Relaxed crystal structures

Cu4GeS4 (P21/c), relaxed in r2SCAN:
{"group": "P2_1/c", "cell": {"a": 9.756, "b": 13.091, "c": 9.962, "beta": 100.54}, "sites": [["Cu", "4e", 0.0667, 0.1591, 0.0687], ["Cu", "4e", 0.1668, 0.1371, 0.4253], ["Cu", "4e", 0.1817, 0.6564, 0.1787], ["Cu", "4e", 0.2347, 0.5889, 0.4955], ["Cu", "4e", 0.3011, 0.1581, 0.8187], ["Cu", "4e", 0.3402, 0.6825, 0.7208], ["Cu", "4e", 0.3867, 0.0469, 0.5295], ["Cu", "4e", 0.417, 0.6859, 0.9877], ["Ge", "4e", 0.0514, 0.5871, 0.8081], ["Ge", "4e", 0.4389, 0.0873, 0.1828], ["S", "4e", 0.0036, 0.0772, 0.2524], ["S", "4e", 0.1061, 0.6743, 0.6258], ["S", "4e", 0.127, 0.1751, 0.6334], ["S", "4e", 0.2339, 0.5844, 0.9891], ["S", "4e", 0.2576, 0.0825, 0.0093], ["S", "4e", 0.3688, 0.6701, 0.3626], ["S", "4e", 0.3813, 0.1746, 0.3652], ["S", "4e", 0.4868, 0.0711, 0.7474]]}

BaLa2GeS2 (P-3m1), relaxed in r2SCAN:
{"group": "P-3m1", "cell": {"a": 4.387, "c": 10.805}, "sites": [["Ge", "1a", 0, 0, 0], ["La", "2d", "1/3", "2/3", 0.1601], ["S", "2d", "2/3", "1/3", 0.3228], ["Ba", "1b", 0, 0, 0.5]]}

Ca3Y2GeS4 (Cm), relaxed in r2SCAN:
{"group": "Cm", "cell": {"a": 12.82, "b": 5.696, "c": 9.086, "beta": 135.1}, "sites": [["Ge", "2a", 0, 0, 0], ["Y", "2a", 0.5037, 0, 0.0097], ["Y", "2a", 0.9064, 0, 0.6181], ["Ca", "2a", 0.1011, 0, 0.407], ["Ca", "2a", 0.3049, 0, 0.2092], ["Ca", "2a", 0.703, 0, 0.8096], ["S", "2a", 0.1977, 0, 0.8018], ["S", "2a", 0.8034, 0, 0.2197], ["S", "2a", 0.4062, 0, 0.6127], ["S", "2a", 0.6052, 0, 0.4041]]}

Ba3La2GeS4 (Cm), relaxed in r2SCAN:
{"group": "Cm", "cell": {"a": 14.213, "b": 6.246, "c": 10.046, "beta": 135.56}, "sites": [["Ge", "2a", 0, 0, 0], ["La", "2a", 0.5095, 0, 0.0236], ["La", "2a", 0.9103, 0, 0.633], ["Ba", "2a", 0.1079, 0, 0.4264], ["Ba", "2a", 0.3139, 0, 0.2315], ["Ba", "2a", 0.7059, 0, 0.8257], ["S", "2a", 0.1994, 0, 0.8191], ["S", "2a", 0.8005, 0, 0.2399], ["S", "2a", 0.4111, 0, 0.6383], ["S", "2a", 0.6168, 0, 0.4104]]}

Ca3Y2GeS4 (C2/m), relaxed in r2SCAN:
{"group": "C2/m", "cell": {"a": 20.673, "b": 5.699, "c": 8.08, "beta": 101.25}, "sites": [["Y", "2a", 0, 0, 0], ["Y", "2c", 0, 0, 0.5], ["Y", "4i", 0.3997, 0, 0.1992], ["Ge", "4i", 0.0972, 0, 0.7984], ["Ca", "4i", 0.2007, 0, 0.6002], ["Ca", "4i", 0.2005, 0, 0.1006], ["Ca", "4i", 0.3985, 0, 0.6991], ["S", "4i", 0.0981, 0, 0.2992], ["S", "4i", 0.301, 0, 0.4], ["S", "4i", 0.3026, 0, 0.9017], ["S", "2b", 0, 0.5, 0], ["S", "2d", 0, 0.5, 0.5]]}

NaY3GeS3 (I4132), relaxed in r2SCAN:
{"group": "I4_132", "cell": {"a": 11.379}, "sites": [["Ge", "8a", 0.125, 0.125, 0.125], ["Na", "8b", 0.875, 0.875, 0.875], ["Y", "24g", 0.125, 0.1255, 0.3755], ["S", "24h", 0.125, 0.3714, 0.8786]]}

NaCaNd3GeS4 (Cm), relaxed in r2SCAN:
{"group": "Cm", "cell": {"a": 13.108, "b": 5.813, "c": 9.278, "beta": 135.09}, "sites": [["Ge", "2a", 0, 0, 0], ["Nd", "2a", 0.4959, 0, 0.008], ["Nd", "2a", 0.8962, 0, 0.6077], ["Na", "2a", 0.1, 0, 0.409], ["Nd", "2a", 0.2978, 0, 0.2063], ["Ca", "2a", 0.6975, 0, 0.8002], ["S", "2a", 0.1983, 0, 0.8116], ["S", "2a", 0.7942, 0, 0.2049], ["S", "2a", 0.4084, 0, 0.6092], ["S", "2a", 0.5979, 0, 0.4049]]}

Mg3Sc2GeS4 (Cm), relaxed in HSEsol:
{"group": "Cm", "cell": {"a": 11.751, "b": 5.273, "c": 8.346, "beta": 134.97}, "sites": [["Ge", "2a", 0, 0, 0], ["Sc", "2a", 0.5028, 0, 0.0029], ["Sc", "2a", 0.9043, 0, 0.6142], ["Mg", "2a", 0.0975, 0, 0.3964], ["Mg", "2a", 0.2982, 0, 0.1944], ["Mg", "2a", 0.7026, 0, 0.802], ["S", "2a", 0.1948, 0, 0.7888], ["S", "2a", 0.8039, 0, 0.2126], ["S", "2a", 0.4071, 0, 0.6054], ["S", "2a", 0.5979, 0, 0.3975]]}

Mg3Sc2GeS4 (C2/m), relaxed in r2SCAN:
{"group": "C2/m", "cell": {"a": 19.155, "b": 5.285, "c": 7.527, "beta": 101.33}, "sites": [["Sc", "4i", 0.0003, 0, 0.2432], ["Sc", "4i", 0.397, 0, 0.9497], ["Ge", "4i", 0.1004, 0, 0.0497], ["Mg", "4i", 0.1993, 0, 0.8489], ["Mg", "4i", 0.1994, 0, 0.3493], ["Mg", "4i", 0.3971, 0, 0.4485], ["S", "4i", 0.0997, 0, 0.5495], ["S", "4i", 0.2981, 0, 0.6458], ["S", "4i", 0.3015, 0, 0.1561], ["S", "4i", 0.5008, 0, 0.2579]]}

LiCaY3GeS4 (Cm), relaxed in HSEsol:
{"group": "Cm", "cell": {"a": 12.517, "b": 5.566, "c": 8.875, "beta": 135.21}, "sites": [["Ge", "2a", 0, 0, 0], ["Y", "2a", 0.4941, 0, 0.0019], ["Y", "2a", 0.8943, 0, 0.6046], ["Li", "2a", 0.0975, 0, 0.3822], ["Y", "2a", 0.2975, 0, 0.2017], ["Ca", "2a", 0.6935, 0, 0.7946], ["S", "2a", 0.1955, 0, 0.806], ["S", "2a", 0.7975, 0, 0.2103], ["S", "2a", 0.3949, 0, 0.5953], ["S", "2a", 0.5933, 0, 0.393]]}

Li3Y7Ge2S8 (P1), relaxed in HSEsol:
{"group": "P1", "cell": {"a": 6.785, "b": 6.795, "c": 11.173, "alpha": 65.57, "beta": 65.73, "gamma": 79.69}, "sites": [["Ge", "1a", 0, 0, 0], ["Ge", "1a", 0.0188, -0.0126, 0.5001], ["Y", "1a", 0.0131, -0.0084, 0.2479], ["Y", "1a", 0.0045, -0.008, 0.7533], ["Y", "1a", 0.3969, 0.1917, 0.8563], ["Y", "1a", 0.4124, 0.1929, 0.3433], ["Y", "1a", 0.8117, 0.3899, 0.4494], ["Y", "1a", 0.6173, 0.7862, 0.6503], ["Y", "1a", 0.2039, 0.603, 0.0476], ["Li", "1a", 0.8245, 0.3931, 0.9435], ["Li", "1a", 0.631, 0.7816, 0.1366], ["Li", "1a", 0.218, 0.6076, 0.544], ["S", "1a", 0.4069, 0.2017, 0.0977], ["S", "1a", 0.4118, 0.1946, 0.5971], ["S", "1a", 0.8065, 0.3931, 0.2048], ["S", "1a", 0.7971, 0.3878, 0.6991], ["S", "1a", 0.6142, 0.7922, 0.4054], ["S", "1a", 0.6076, 0.792, 0.8966], ["S", "1a", 0.2102, 0.5863, 0.2968], ["S", "1a", 0.2177, 0.596, 0.8004]]}

Na3Y7Ge2S8 (P1), relaxed in HSEsol:
{"group": "P1", "cell": {"a": 6.912, "b": 6.893, "c": 11.287, "alpha": 65.67, "beta": 65.55, "gamma": 79.88}, "sites": [["Ge", "1a", 0, 0, 0], ["Ge", "1a", 0.0031, 0.9988, 0.5021], ["Y", "1a", -0.0011, 0.9955, 0.2506], ["Y", "1a", -0.0074, 0.9963, 0.7557], ["Y", "1a", 0.3843, 0.198, 0.8579], ["Y", "1a", 0.3951, 0.1954, 0.3483], ["Y", "1a", 0.796, 0.3926, 0.4519], ["Y", "1a", 0.6084, 0.7923, 0.6511], ["Y", "1a", 0.1915, 0.6077, 0.0495], ["Na", "1a", 0.7968, 0.4081, 0.9502], ["Na", "1a", 0.5906, 0.7952, 0.1537], ["Na", "1a", 0.1974, 0.5895, 0.5546], ["S", "1a", 0.3825, 0.2092, 0.1031], ["S", "1a", 0.4024, 0.19, 0.5999], ["S", "1a", 0.7939, 0.3867, 0.2131], ["S", "1a", 0.7775, 0.3899, 0.6998], ["S", "1a", 0.6082, 0.8005, 0.4079], ["S", "1a", 0.5914, 0.8085, 0.8929], ["S", "1a", 0.1888, 0.5846, 0.2991], ["S", "1a", 0.2151, 0.6048, 0.8032]]}

Li3Y7Ge2S8 (P1), relaxed in r2SCAN:
{"group": "P1", "cell": {"a": 6.866, "b": 6.87, "c": 11.286, "alpha": 65.59, "beta": 65.78, "gamma": 79.75}, "sites": [["Ge", "1a", 0, 0, 0], ["Ge", "1a", 0.0153, 0.9898, 0.5004], ["Y", "1a", 0.0097, 0.9926, 0.2483], ["Y", "1a", 0.0024, 0.9928, 0.7539], ["Y", "1a", 0.394, 0.1932, 0.857], ["Y", "1a", 0.4081, 0.1933, 0.3444], ["Y", "1a", 0.8091, 0.3904, 0.4501], ["Y", "1a", 0.6171, 0.7871, 0.6505], ["Y", "1a", 0.2014, 0.6041, 0.0482], ["Li", "1a", 0.8208, 0.3888, 0.9451], ["Li", "1a", 0.6336, 0.7828, 0.1338], ["Li", "1a", 0.2192, 0.6145, 0.5404], ["S", "1a", 0.4024, 0.2023, 0.099], ["S", "1a", 0.4097, 0.1947, 0.5977], ["S", "1a", 0.8034, 0.3939, 0.2056], ["S", "1a", 0.794, 0.3884, 0.6998], ["S", "1a", 0.6118, 0.7937, 0.4061], ["S", "1a", 0.6051, 0.7938, 0.8971], ["S", "1a", 0.2068, 0.5869, 0.2974], ["S", "1a", 0.2167, 0.5975, 0.8009]]}

Li3Y7Ge2S8 (P-1), relaxed in r2SCAN:
{"group": "P-1", "cell": {"a": 6.874, "b": 6.874, "c": 10.43, "alpha": 71.09, "beta": 109.31, "gamma": 99.58}, "sites": [["Y", "1a", 0, 0, 0], ["Ge", "2i", 0.2481, 0.35, 0.0504], ["Y", "2i", 0.5092, 0.6952, 0.1099], ["S", "2i", 0.7486, 0.0511, 0.1517], ["Y", "2i", 0.0067, 0.401, 0.2119], ["S", "2i", 0.2543, 0.754, 0.2516], ["Y", "2i", 0.501, 0.1016, 0.3064], ["S", "2i", 0.7515, 0.4442, 0.3548], ["Li", "2i", 0.0107, 0.793, 0.4167], ["S", "2i", 0.2535, 0.1473, 0.4528], ["Li", "1h", 0.5, 0.5, 0.5]]}

Li3Y7Ge2S8 (R3m), relaxed in r2SCAN:
{"group": "R3m", "cell": {"a": 3.981, "c": 99.802}, "sites": [["S", "3a", 0, 0, 0], ["Y", "3a", 0, 0, 0.3491], ["Ge", "3a", 0, 0, 0.7001], ["Y", "3a", 0, 0, 0.0499], ["S", "3a", 0, 0, 0.4008], ["Y", "3a", 0, 0, 0.7498], ["S", "3a", 0, 0, 0.099], ["Y", "3a", 0, 0, 0.4499], ["Ge", "3a", 0, 0, 0.8001], ["Y", "3a", 0, 0, 0.1525], ["S", "3a", 0, 0, 0.4996], ["Li", "3a", 0, 0, 0.5234], ["S", "3a", 0, 0, 0.8685], ["Y", "3a", 0, 0, 0.2181], ["S", "3a", 0, 0, 0.5654], ["Li", "3a", 0, 0, 0.5892], ["S", "3a", 0, 0, 0.9343], ["Y", "3a", 0, 0, 0.2839], ["S", "3a", 0, 0, 0.6311], ["Li", "3a", 0, 0, 0.655]]}
